Relaxed structures: Pa-3 MgTe2(100) on P-421m BaS3(001)

1 cell of MgTe2(100) on 1 of BaS3(001), with [001] along [100]; the film is strained by −2.5% and −2.5% in the plane and +1.9% along its normal. The learned potential PET-MAD placed the film on the substrate, for up to three pairs of terminations. DFT then relaxed up to 6 Å on each side of the interface, with the rest of the substrate held and the rest of the film rigid, and the same atoms of each slab alone.

The interface (10 Ba, 14 Mg, 30 S and 28 Te atoms), relaxed in r2SCAN+rVV10:
82
Lattice="6.8689 0 0 0 6.8689 0 0 0 60.48" pbc="T T F"
S 5.651 2.229 7.64
S 1.2 4.654 7.652
S 6.857 3.437 8.817
Ba 6.864 0.014 9.507
Ba 3.431 3.442 9.505
S 3.437 0.001 10.376
S 2.197 1.24 11.478
S 4.675 5.627 11.475
S 5.623 2.189 11.741
S 1.236 4.675 11.737
S 6.867 3.432 12.855
Ba 0 0 13.716
Ba 3.434 3.434 13.716
S 3.434 0 14.58
S 2.204 1.231 15.702
S 4.665 5.638 15.702
S 5.638 2.204 15.893
S 1.231 4.665 15.893
S 0 3.434 17.016
Ba 0 0 17.88
Ba 3.434 3.434 17.88
S 3.434 0 18.743
S 2.204 1.231 19.866
S 4.665 5.638 19.866
S 5.638 2.204 20.057
S 1.231 4.665 20.057
S 0 3.434 21.18
Ba 0 0 22.044
Ba 3.434 3.434 22.044
S 3.437 6.865 22.887
S 2.206 1.245 24.005
S 4.675 5.629 24.013
S 5.628 2.2 24.252
S 1.254 4.657 24.285
S 0.004 3.417 25.386
Ba 0.019 0.012 26.19
Ba 3.5 3.44 26.281
S 3.377 0.006 26.94
S 2.118 1.295 28.009
S 4.758 5.743 28.027
Te 5.349 2.354 29.535
Te 1.68 4.258 29.46
Mg 4.357 4.979 30.436
Mg 1.1 1.598 30.484
Te 3.753 0.85 31.232
Te 0.199 5.816 31.184
Te 0.265 2.399 33.17
Te 3.676 4.26 33.184
Mg 4.484 1.604 33.98
Mg 1.031 5.062 33.956
Te 1.822 0.833 34.809
Te 5.261 5.823 34.81
Te 5.262 2.392 36.747
Te 1.82 4.268 36.748
Mg 1.042 1.612 37.572
Mg 4.475 5.047 37.578
Te 3.696 0.834 38.394
Te 0.261 5.826 38.4
Te 0.261 2.39 40.334
Te 3.696 4.267 40.338
Mg 4.479 1.608 41.158
Mg 1.043 5.046 41.161
Te 1.822 0.833 41.986
Te 5.261 5.823 41.987
Te 5.262 2.392 43.924
Te 1.82 4.268 43.925
Mg 1.042 1.612 44.75
Mg 4.475 5.047 44.755
Te 3.696 0.834 45.571
Te 0.261 5.826 45.578
Te 0.261 2.39 47.512
Te 3.696 4.267 47.515
Mg 4.501 1.656 48.382
Mg 1.065 5.002 48.386
Te 1.849 0.805 49.092
Te 5.285 5.856 49.094
Te 5.195 2.396 51.207
Te 1.76 4.267 51.213
Mg 1.023 1.467 51.711
Mg 4.462 5.194 51.713
Te 3.584 0.835 52.836
Te 0.15 5.827 52.839

The strained slab of Pa-3 MgTe2(100) alone (14 Mg and 28 Te atoms), relaxed in r2SCAN+rVV10:
42
Lattice="6.8689 0 0 0 6.8689 0 0 0 38.4" pbc="T T F"
Te 5.386 2.358 7.48
Te 1.954 4.3 7.479
Mg 1.091 1.782 8.612
Mg 4.525 4.877 8.613
Te 3.778 0.833 9.137
Te 0.344 5.827 9.134
Te 0.26 2.422 11.249
Te 3.695 4.246 11.253
Mg 4.476 1.572 11.967
Mg 1.042 5.095 11.966
Te 1.841 0.84 12.845
Te 5.279 5.829 12.846
Te 5.281 2.398 14.783
Te 1.839 4.274 14.784
Mg 1.06 1.618 15.608
Mg 4.494 5.053 15.614
Te 3.715 0.841 16.43
Te 0.28 5.833 16.436
Te 0.28 2.397 18.37
Te 3.715 4.273 18.374
Mg 4.498 1.614 19.194
Mg 1.062 5.052 19.197
Te 1.841 0.84 20.022
Te 5.279 5.829 20.023
Te 5.281 2.398 21.96
Te 1.839 4.274 21.961
Mg 1.06 1.618 22.786
Mg 4.494 5.053 22.791
Te 3.715 0.841 23.608
Te 0.28 5.833 23.614
Te 0.28 2.397 25.548
Te 3.715 4.273 25.551
Mg 4.52 1.662 26.418
Mg 1.084 5.008 26.422
Te 1.868 0.812 27.128
Te 5.303 5.862 27.13
Te 5.214 2.402 29.243
Te 1.779 4.273 29.249
Mg 1.041 1.474 29.747
Mg 4.481 5.2 29.749
Te 3.603 0.842 30.872
Te 0.169 5.833 30.875
